Relaxed structures: SrTiO3/NaSbO3 on LaAl0.75Ga0.25O3(001)

Each layer is strained to the substrate's lattice, and an alloy is one ordered cell. In a superlattice, the layers' middles were held while the interfaces relaxed.

Bulk SrTiO3, strained in its (001) plane, started from a⁻a⁻c⁺ tilts (SrTiO3), relaxed in r2SCAN:
{"group": "Pnma", "cell": {"a": 5.399, "b": 7.955, "c": 5.399}, "sites": [["O", "4c", 0, 0.25, 0.0005], ["O", "8d", 0.2244, 0.0003, 0.7244], ["Sr", "4c", 0.0002, 0.75, 0.5], ["Ti", "4a", 0, 0, 0]]}

Bulk SrTiO3, strained in its (001) plane, started from a⁻a⁻c⁻ tilts (SrTiO3), relaxed in r2SCAN:
{"group": "C2/c", "cell": {"a": 9.617, "b": 5.399, "c": 5.399, "beta": 124.15}, "sites": [["O", "4e", 0, 0.2504, 0.25], ["O", "8f", 0.2498, 0.032, 0.2178], ["Sr", "4e", 0, 0.25, 0.75], ["Ti", "4d", 0.25, 0.25, 0.5]]}

A superlattice of the two layers (11 Na, 72 O, 11 Sb, 13 Sr and 13 Ti atoms), relaxed in r2SCAN:
120
Lattice="5.399 0 0 0 5.399 0 0 -0.0013 47.0291" pbc="T T T"
Sb 0.013 5.368 0.021
O 3.836 1.121 0.127
Ti 2.677 2.671 0.095
O 4.263 3.796 0.135
O 0.412 0.092 1.945
Na 5.389 2.539 1.861
O 2.348 2.761 1.931
Na 2.724 5.233 1.857
O 3.766 1.059 3.529
O 4.332 3.765 3.52
Sb 2.705 2.69 3.861
Sb 5.392 5.391 3.865
O 1.079 1.6 4.189
O 1.616 4.299 4.185
Na 2.661 0.201 5.767
O 3.169 2.569 5.78
Na 0.038 2.901 5.769
O 4.928 5.265 5.782
O 1.083 1.608 7.353
O 1.616 4.307 7.353
Sb 0 0 7.695
Sb 2.7 2.699 7.695
O 3.783 1.092 8.038
O 4.316 3.791 8.038
O 0.466 0.125 9.619
Na 5.363 2.493 9.619
O 2.233 2.825 9.619
Na 2.735 5.193 9.619
O 3.783 1.092 11.201
O 4.316 3.791 11.201
Sb 0 0 11.543
Sb 2.7 2.699 11.543
O 1.083 1.608 11.885
O 1.616 4.307 11.885
Na 2.664 0.206 13.467
O 3.166 2.574 13.467
Na 0.036 2.906 13.467
O 4.933 5.274 13.467
O 1.081 1.611 15.04
O 1.618 4.313 15.072
Sb 5.393 0.006 15.386
Sb 2.702 2.698 15.385
O 3.774 1.085 15.721
O 4.318 3.79 15.73
O 0.426 0.168 17.309
Na 5.383 2.515 17.308
O 2.26 2.771 17.309
Na 2.718 5.205 17.317
O 4.325 3.778 18.903
O 3.742 1.045 19.025
Sb 2.697 2.701 19.238
Sb 0.006 5.391 19.235
O 1.66 4.354 19.418
O 1.072 1.627 19.594
O 2.986 2.739 21.179
O 5.185 5.28 21.181
Sr 2.676 0.079 21.373
Na 5.386 2.776 21.435
O 1.268 1.444 23.064
Ti 5.386 0.021 23.198
Ti 2.707 2.728 23.198
O 1.432 4.147 23.152
O 3.961 1.278 23.295
O 4.104 4.006 23.336
Sr 5.395 2.71 25.138
O 0.092 0.037 25.165
Sr 2.702 0.007 25.168
O 2.61 2.681 25.165
Ti 0.008 0.006 27.145
O 4.213 1.514 27.116
Ti 2.692 2.7 27.145
O 3.892 4.21 27.101
O 1.52 1.183 27.199
O 1.184 3.885 27.169
O 2.721 2.71 29.13
Sr 5.398 2.696 29.124
Sr 2.705 5.392 29.129
O 5.377 5.397 29.13
Ti 0 -0.001 31.111
O 3.877 1.176 31.112
O 1.177 1.522 31.11
Ti 2.7 2.699 31.111
O 4.222 3.876 31.112
O 1.522 4.221 31.11
O 0.002 -0.001 33.101
Sr 2.699 -0.001 33.101
Sr 0 2.699 33.101
O 2.697 2.699 33.101
Ti 0 -0.001 35.091
O 1.522 1.176 35.092
O 4.222 1.522 35.089
Ti 2.7 2.699 35.091
O 1.177 3.876 35.092
O 3.877 4.221 35.089
Sr 2.7 -0.001 37.08
O 5.397 -0.001 37.08
Sr 0 2.699 37.08
O 2.702 2.699 37.08
Ti 0.005 0.003 39.027
O 1.175 1.52 39.048
O 1.518 4.227 39.05
O 3.887 1.182 39.078
Ti 2.696 2.702 39.093
O 4.22 3.89 39.079
Sr 2.698 0.011 41.043
Sr 0.004 2.708 41.044
O 2.657 2.698 41.029
O 0.048 0.002 41.058
Ti 5.392 0.004 42.966
O 4.195 1.495 42.967
O 3.908 4.201 42.961
O 1.475 1.224 43.083
Ti 2.713 2.707 43.095
O 1.216 3.929 43.081
Sr 2.694 0.023 44.97
Sr 0.001 2.713 44.973
O 2.832 2.69 44.995
O 5.243 5.374 45.049
O 1.18 1.515 46.795
O 1.557 4.201 46.801
